Relaxed structures: P21/c ZrO2(110) on P42/mnm MgF2(101)

2 cells of ZrO2(110) on 3 of MgF2(101), with [1-10] along [1-1-1]; the film is strained by +1.4% and −3.7% in the plane and +1.4% along its normal. The learned potential PET-MAD placed the film on the substrate, for up to three pairs of terminations. DFT then relaxed up to 6 Å on each side of the interface, with the rest of the substrate held and the rest of the film rigid, and the same atoms of each slab alone.

The interface (96 F, 48 Mg, 80 O and 40 Zr atoms), relaxed in r2SCAN+rVV10:
264
Lattice="4.5863 5.495 0 -9.1727 5.495 0 0 0 51.2" pbc="T T F"
F -3.678 2.258 6.785
F 0.908 2.258 6.785
F -7.792 5.004 6.783
F -3.205 5.004 6.783
F 1.381 5.004 6.783
F -3.678 7.753 6.785
Mg 0.13 0.723 7.572
Mg -2.424 3.471 7.571
Mg 2.162 3.471 7.571
Mg -4.457 6.218 7.572
Mg 0.13 6.218 7.572
Mg -2.424 8.966 7.571
F -1.399 1.837 8.238
F -5.483 4.585 8.24
F -0.896 4.585 8.24
F 3.69 4.585 8.24
F -5.986 7.332 8.238
F -1.399 7.332 8.238
F -3.196 3.345 9.362
F 1.39 3.345 9.362
F -8.271 6.093 9.362
F -3.684 6.093 9.362
F 0.902 6.093 9.362
F -3.196 8.84 9.362
Mg -2.273 1.75 10.072
Mg -4.607 4.497 10.073
Mg -0.021 4.497 10.073
Mg -6.859 7.245 10.072
Mg -2.273 7.245 10.072
Mg -4.607 9.992 10.073
F -0.897 2.903 10.837
F -5.982 5.651 10.837
F -1.395 5.651 10.837
F 3.191 5.651 10.837
F -5.484 8.398 10.837
F -0.897 8.398 10.837
F 1.388 1.682 11.848
F -3.681 4.429 11.848
F 0.905 4.429 11.848
F -3.198 7.177 11.848
F 1.388 7.177 11.848
F -3.682 9.924 11.848
Mg -4.586 2.84 12.612
Mg 0 2.84 12.612
Mg -6.88 5.588 12.612
Mg -2.293 5.588 12.612
Mg 2.293 5.588 12.612
Mg -4.586 8.335 12.612
F -0.905 1.252 13.377
F -5.975 3.999 13.377
F -1.388 3.999 13.377
F 3.198 3.999 13.377
F -5.491 6.747 13.377
F -0.905 6.747 13.377
F -3.681 2.762 14.374
F 0.905 2.762 14.374
F -7.784 5.51 14.374
F -3.198 5.51 14.374
F 1.388 5.51 14.374
F -3.681 8.257 14.374
Mg 0 1.173 15.139
Mg -2.293 3.921 15.139
Mg 2.293 3.921 15.139
Mg -4.586 6.668 15.139
Mg 0 6.668 15.139
Mg -2.293 9.416 15.139
F -1.388 2.332 15.903
F -5.491 5.08 15.903
F -0.905 5.08 15.903
F 3.682 5.08 15.903
F -5.975 7.827 15.903
F -1.388 7.827 15.903
F 0.905 1.095 16.9
F -3.198 3.842 16.9
F 1.388 3.842 16.9
F -3.682 6.59 16.9
F 0.905 6.59 16.9
F -3.198 9.338 16.9
Mg -2.293 2.254 17.665
Mg -4.586 5.001 17.665
Mg 0 5.001 17.665
Mg -6.88 7.749 17.665
Mg -2.293 7.749 17.665
Mg -4.586 10.496 17.665
F -5.491 3.413 18.429
F -0.905 3.413 18.429
F -5.975 6.16 18.429
F -1.388 6.16 18.429
F 3.198 6.16 18.429
F -5.491 8.908 18.429
F -3.198 2.175 19.426
F 1.388 2.175 19.426
F -3.681 4.923 19.426
F 0.905 4.923 19.426
F -3.198 7.67 19.426
F -3.682 10.418 19.426
Mg -4.586 3.334 20.191
Mg 0 3.334 20.191
Mg -6.88 6.082 20.191
Mg -2.293 6.082 20.191
Mg 2.293 6.082 20.191
Mg -4.586 8.829 20.191
F -0.865 1.697 20.864
F -6.001 4.472 20.944
F 3.15 4.462 20.919
F -1.396 4.482 20.976
F -5.455 7.216 20.951
F -0.9 7.256 21.003
F 0.855 3.225 21.948
F -3.729 3.331 22.027
F -7.747 5.989 21.99
F -3.122 6.058 21.996
F 1.385 6.06 21.958
F -3.682 8.776 21.991
Mg -0.05 1.611 22.614
Mg 2.191 4.402 22.646
Mg -4.538 7.145 22.741
Mg -6.824 4.383 22.767
Mg -2.259 4.485 22.821
Mg 0.007 7.213 22.837
F -1.501 2.719 23.305
F 3.62 5.514 23.326
F -5.333 5.474 23.412
F -6.007 8.291 23.363
F -0.811 5.617 23.537
F -1.421 8.32 23.665
F 0.668 1.55 24.405
F 1.521 4.39 24.475
F -3.792 7.17 24.641
F -3.284 9.801 24.594
F -3.129 4.337 24.667
F 1.047 7.111 24.775
Mg -6.973 8.013 25.009
Mg 4.284 5.206 25.06
Mg -1.966 2.685 25.183
Mg -4.654 5.537 25.363
F -0.643 3.875 25.526
F -6.393 6.296 25.526
Mg -2.364 8.306 25.519
Mg 0.217 5.513 25.611
F -1.499 6.587 26.015
F -5.846 9.263 25.98
F -5.243 3.752 26.107
F -0.946 1.13 26.206
O 1.255 5.581 27.525
O -4.31 5.805 27.456
O -3.026 8.371 27.534
O 0.313 3.076 27.666
O -2.123 4.467 27.66
O -6.661 7.388 27.715
Zr 0.608 1.097 27.945
Zr -4.048 3.748 27.936
Zr -2.27 6.496 28.049
Zr 2.322 3.893 28.057
O -5.002 10.319 28.14
O -0.499 7.533 28.276
O -2.673 2.528 29.013
O -7.222 5.364 29.026
Zr -5.489 6.403 29.232
Zr -0.931 3.579 29.255
Zr -3.666 9.162 29.386
Zr 0.841 6.394 29.48
O -4.662 4.465 29.634
O -0.129 1.64 29.665
O -3.395 7.026 29.748
O -5.656 8.45 29.749
O 1.227 4.302 29.805
O -1.156 5.618 29.76
O 2.213 6.16 31.199
O -0.028 7.575 31.21
O -2.373 8.893 31.163
O -4.586 10.331 31.227
O -1.132 3.281 31.349
O -5.715 6.04 31.329
Zr -2.029 6.772 31.45
Zr 2.59 4.035 31.458
Zr -0.264 1.378 31.7
Zr -4.865 4.137 31.678
O 1.498 2.359 31.919
O -3.107 5.11 31.929
O -0.691 5.651 32.705
O -5.278 8.399 32.705
Zr 1.065 6.627 32.985
Zr -3.521 9.374 32.985
Zr -1.749 3.987 33.197
Zr -6.335 6.734 33.197
O 1.93 4.731 33.285
O -2.657 7.479 33.285
O -1.405 1.844 33.442
O -3.746 3.182 33.416
O -5.991 4.591 33.442
O -8.332 5.93 33.416
O 1.946 2.373 34.9
O -0.397 3.71 34.873
O -2.64 5.12 34.9
O -4.984 6.458 34.873
O 0.859 6.318 35.03
O -3.728 9.065 35.03
Zr -0.051 1.568 35.117
Zr -4.637 4.316 35.117
Zr 1.721 4.424 35.331
Zr -2.865 7.171 35.331
O 3.478 5.399 35.611
O -1.109 8.146 35.611
O -3.288 3.202 36.392
O -7.874 5.95 36.392
Zr -1.531 4.178 36.673
Zr -6.118 6.925 36.673
Zr 0.241 7.033 36.885
Zr -4.345 9.78 36.885
O -0.667 2.283 36.973
O -5.253 5.03 36.973
O 2.83 3.481 37.103
O 0.585 4.89 37.129
O -1.756 6.228 37.103
O -4.001 7.638 37.129
O 3.936 5.419 38.587
O 1.593 6.757 38.561
O -0.65 8.166 38.587
O -2.993 9.504 38.561
O -1.738 3.869 38.718
O -6.324 6.617 38.718
Zr 1.939 4.614 38.804
Zr -2.647 7.362 38.804
Zr -0.875 1.975 39.018
Zr -5.462 4.723 39.018
O 0.881 2.95 39.299
O -3.705 5.697 39.299
O -1.33 6.28 40.119
O -5.916 9.027 40.119
Zr 0.464 7.202 40.324
Zr -4.122 9.95 40.324
Zr -2.388 4.571 40.532
Zr -6.974 7.319 40.532
O 1.241 5.291 40.646
O -3.345 8.039 40.646
O 0.235 1.014 40.762
O -2.008 2.444 40.807
O -4.351 3.762 40.762
O -6.595 5.191 40.807
O -1.023 4.355 42.204
O -5.61 7.103 42.204
O 1.25 2.88 42.306
O -3.336 5.628 42.306
O 0.456 6.972 42.41
O -4.13 9.72 42.41
Zr -0.749 2.168 42.57
Zr -5.335 4.915 42.57
Zr 1.073 4.972 42.789
O 2.933 5.84 42.775
Zr -3.513 7.72 42.789
O -1.654 8.588 42.775
Zr -2.16 4.752 43.911
Zr -6.746 7.499 43.911
Zr -0.452 7.555 44.049
Zr -5.039 10.302 44.049
O 0.499 1.137 44.131
O -4.088 3.885 44.131
O -1.598 2.865 44.224
O -6.184 5.612 44.224
O 2.229 4.064 44.4
O -0.15 5.528 44.419
O -2.357 6.811 44.4
O -4.736 8.275 44.419

The strained slab of P21/c ZrO2(110) alone (80 O and 40 Zr atoms), relaxed in r2SCAN+rVV10:
120
Lattice="4.5863 5.495 0 -9.1727 5.495 0 0 0 30.24" pbc="T T F"
O 0.334 3.074 6.711
O -2.037 4.535 6.727
O -4.252 5.821 6.711
O -6.623 7.283 6.727
O 1.8 5.74 6.915
O -2.786 8.488 6.915
O -0.307 7.456 6.993
O -4.893 10.204 6.993
Zr 0.634 1.043 7.072
Zr -3.952 3.79 7.072
Zr 2.347 3.85 7.208
Zr -2.24 6.598 7.208
Zr -0.891 3.631 8.336
Zr -5.477 6.378 8.336
O -2.753 2.769 8.358
O -7.34 5.517 8.358
Zr 0.938 6.436 8.558
Zr -3.649 9.184 8.558
O -0.279 1.625 8.71
O -4.865 4.373 8.71
O -1.071 5.727 8.813
O -5.658 8.475 8.813
O 1.204 4.252 8.919
O -3.382 7 8.919
O 2.2 6.158 10.314
O -2.386 8.905 10.314
O -0.043 7.589 10.361
O -4.63 10.336 10.361
O -1.051 3.315 10.476
O -5.638 6.062 10.476
Zr 2.576 4.032 10.587
Zr -2.01 6.779 10.587
Zr -0.273 1.4 10.794
Zr -4.859 4.147 10.794
O 1.519 2.322 10.99
O -3.068 5.069 10.99
O -0.694 5.652 11.824
O -5.281 8.399 11.824
Zr 1.062 6.627 12.104
Zr -3.524 9.374 12.104
Zr -1.752 3.987 12.316
Zr -6.338 6.734 12.316
O 1.927 4.732 12.404
O -2.659 7.479 12.404
O -3.749 3.183 12.535
O -8.335 5.93 12.535
O -1.407 1.844 12.561
O -5.994 4.592 12.561
O 1.943 2.373 14.019
O -0.4 3.711 13.992
O -2.643 5.121 14.019
O -4.986 6.458 13.992
O 0.856 6.318 14.149
O -3.731 9.066 14.149
Zr -0.054 1.568 14.236
Zr -4.64 4.316 14.236
Zr 1.718 4.424 14.449
Zr -2.868 7.172 14.449
O 3.475 5.399 14.73
O -1.112 8.147 14.73
O -3.291 3.203 15.511
O -7.877 5.95 15.511
Zr -1.534 4.178 15.792
Zr -6.12 6.926 15.792
Zr 0.238 7.033 16.004
Zr -4.348 9.781 16.004
O -0.669 2.283 16.092
O -5.256 5.03 16.092
O 2.828 3.481 16.222
O 0.583 4.891 16.248
O -1.759 6.229 16.222
O -4.004 7.638 16.248
O 3.933 5.419 17.706
O 1.59 6.757 17.68
O -0.653 8.167 17.706
O -2.996 9.505 17.68
O -1.741 3.869 17.837
O -6.327 6.617 17.837
Zr 1.936 4.615 17.923
Zr -2.65 7.362 17.923
Zr -0.878 1.975 18.137
Zr -5.465 4.723 18.137
O 0.878 2.95 18.418
O -3.708 5.698 18.418
O -1.333 6.28 19.238
O -5.919 9.028 19.238
Zr 0.462 7.203 19.443
Zr -4.125 9.95 19.443
Zr -2.39 4.572 19.651
Zr -6.977 7.319 19.651
O 1.239 5.292 19.765
O -3.348 8.039 19.765
O 0.233 1.014 19.881
O -2.011 2.444 19.926
O -4.354 3.762 19.881
O -6.598 5.192 19.926
O -1.026 4.356 21.323
O -5.612 7.103 21.323
O 1.247 2.88 21.425
O -3.339 5.628 21.425
O 0.453 6.973 21.529
O -4.133 9.72 21.529
Zr -0.752 2.168 21.689
Zr -5.338 4.916 21.689
Zr 1.071 4.972 21.908
O 2.93 5.84 21.894
Zr -3.516 7.72 21.908
O -1.656 8.588 21.894
Zr -2.163 4.752 23.03
Zr -6.749 7.499 23.03
Zr -0.455 7.555 23.168
Zr -5.041 10.303 23.168
O 0.496 1.138 23.25
O -1.601 2.865 23.343
O -4.09 3.885 23.25
O -6.187 5.613 23.343
O 2.226 4.064 23.519
O -0.153 5.528 23.538
O -2.36 6.812 23.519
O -4.739 8.276 23.538
